Relaxed crystal structures

NaSb3O8 (P2), relaxed in r2SCAN:
{"group": "P2", "cell": {"a": 4.734, "b": 5.707, "c": 5.193, "beta": 87.28}, "sites": [["Na", "1a", 0, 0.17, 0], ["Sb", "1b", 0, 0.8363, 0.5], ["Sb", "1c", 0.5, 0.6435, 0], ["Sb", "1d", 0.5, 0.3144, 0.5], ["O", "2e", 0.3058, 0.3863, 0.1934], ["O", "2e", 0.2365, 0.0852, 0.6424], ["O", "2e", 0.2528, 0.5985, 0.6768], ["O", "2e", 0.2406, 0.8584, 0.1759]]}

NaSb3O8 (P-62m), relaxed in r2SCAN:
{"group": "P-62m", "cell": {"a": 6.339, "c": 3.849}, "sites": [["Na", "1b", 0, 0, 0.5], ["Sb", "3f", 0.3707, 0, 0], ["O", "3f", 0.7459, 0, 0], ["O", "2c", "1/3", "2/3", 0], ["O", "3g", 0.3649, 0, 0.5]]}

NaSb3O8 (R-3), relaxed in r2SCAN:
{"group": "R-3", "cell": {"a": 7.47, "c": 8.275}, "sites": [["Na", "3a", 0, 0, 0], ["Sb", "9e", 0.5, 0, 0], ["O", "6c", 0, 0, 0.3256], ["O", "18f", 0.2987, 0.0343, 0.8789]]}

NaSb3O8 (I222), relaxed in r2SCAN:
{"group": "I222", "cell": {"a": 4.761, "b": 5.111, "c": 11.583}, "sites": [["Na", "2a", 0, 0, 0], ["Sb", "2c", 0, 0, 0.5], ["Sb", "4j", 0, 0.5, 0.2122], ["O", "8k", 0.2305, 0.3157, 0.088], ["O", "8k", 0.2357, 0.2972, 0.3208]]}
